Relaxed structures from a DFT study of the reaction Si-CH3 + NH3 → Si-NH2 + CH4 of one molecule with one Si-CH3 bond in organosilicate glass (SiCOH) with one methyl group to three Si (modelled as Si30C10O55H30)

They can include metastable forms, forms that only their symmetry keeps from distorting, and reference structures, such as a clean host or a free molecule. Many lattices were held, and may come from another functional. Learned potentials proposed many of the starting structures, and made any amorphous part.

A cell of the film after the gas was taken out (10 C, 30 H, 55 O and 30 Si atoms), relaxed in r2SCAN+rVV10:
125
Lattice="12.0529 -0.1665 0.149 -0.1665 11.8521 0.194 0.1479 0.1981 12.4905" pbc="T T T"
O 10.328 0.081 0.287
H 2.832 3.983 0.584
O 3.742 9.138 0.56
C 8.279 9.475 0.579
H 9.353 9.661 0.619
O 4.146 1.19 0.722
Si 2.563 1.567 0.785
Si 8.674 5.389 0.799
H 7.781 10.319 1.06
O 6.573 2.123 1.206
H 1.221 3.576 1.21
H 10.18 7.281 1.221
O 5.609 7.362 1.169
H 8.058 8.583 1.169
C 2.285 3.319 1.263
O 9.232 2.146 1.455
Si 10.036 0.773 1.716
Si 5.374 1.185 1.746
H 2.725 6.369 1.693
O 1.813 0.544 1.834
O 7.877 4.349 1.768
C 9.663 6.534 1.83
Si 4.344 8.212 1.756
Si 7.838 2.765 1.994
O 5.775 11.532 2.17
H 2.639 3.511 2.281
H 10.419 5.941 2.356
O 11.399 1.099 2.53
C 3.081 7.074 2.45
H 9.061 7.053 2.582
O 8.935 11.616 2.74
H 2.22 7.635 2.827
Si 0.652 0.481 2.962
O 4.902 9.158 2.961
O 4.838 1.741 3.184
H 11.657 7.743 3.201
H 3.502 6.495 3.279
Si 5.635 10.503 3.425
O 0.035 10.81 3.487
O 7.702 2.415 3.554
O 7.124 10.167 3.98
Si 8.516 10.978 4.161
O 1.164 1.183 4.319
C 11.657 7.925 4.277
H 0.594 7.838 4.52
O 9.669 9.961 4.621
O 4.785 11.275 4.586
Si 4.859 1.035 4.653
H 10.927 7.251 4.736
Si 11.277 9.674 4.673
O 8.496 0.353 5.02
Si 7.704 1.774 5.025
O 3.553 1.474 5.453
O 6.166 1.531 5.474
H 6.272 7.747 5.494
Si 1.949 1.494 5.707
H 1.627 3.935 5.675
O 8.438 2.832 5.974
H 6.859 6.158 6.013
H 5.123 6.509 6.032
C 6.115 6.936 6.212
O 11.738 10.001 6.189
C 1.397 3.115 6.362
H 0.314 3.101 6.528
O 1.671 0.336 6.802
H 11.892 6.665 7.066
H 1.88 3.318 7.323
O 9.647 4.635 7.447
Si 8.85 3.23 7.473
H 0.666 5.447 7.653
Si 11.252 10.111 7.72
Si 6.267 7.545 7.938
O 10.42 11.475 7.942
C 12.029 6.106 7.996
O 3.133 10.298 7.969
O 9.799 2.062 8.088
O 7.706 8.29 8.132
O 10.314 8.852 8.074
Si 1.853 11.241 8.243
O 8.026 0.078 8.33
O 5.107 8.634 8.256
O 7.507 3.344 8.363
H 3.579 4.661 8.418
O 0.539 10.303 8.491
Si 9.564 0.533 8.575
Si 10.424 5.476 8.624
H 0.439 6.947 8.574
Si 9.101 8.22 8.938
Si 4.393 9.909 8.918
O 6.144 6.3 8.984
O 5.366 11.203 8.965
H 3.036 6.162 9.184
O 9.474 6.67 9.188
O 2.348 0.281 9.371
C 3.528 5.202 9.369
Si 6.673 11.845 9.649
Si 7.103 3.008 9.901
O 10.626 4.449 9.857
O 6.556 1.49 10.006
Si 5.227 5.447 10.024
H 2.905 4.618 10.054
O 9.78 0.447 10.179
O 5.935 4.016 10.332
O 8.976 9.053 10.319
O 3.877 9.528 10.4
O 0.158 0.328 10.714
H 1.193 8.017 10.743
O 8.431 3.195 10.817
Si 1.754 0.252 10.878
O 7.136 10.918 10.878
Si 9.938 3.724 11.118
Si 10.847 0.859 11.314
O 6.606 8.41 11.277
O 10.915 2.471 11.445
Si 7.8 9.522 11.359
O 5.179 6.233 11.458
H 2.418 7.009 11.542
C 1.845 7.938 11.62
Si 2.949 9.408 11.725
O 2.194 1.531 11.753
O 2.035 10.753 11.829
Si 6.31 7.118 12.204
O 9.861 4.773 12.339
O 7.701 6.313 12.369
H 1.202 7.87 12.504
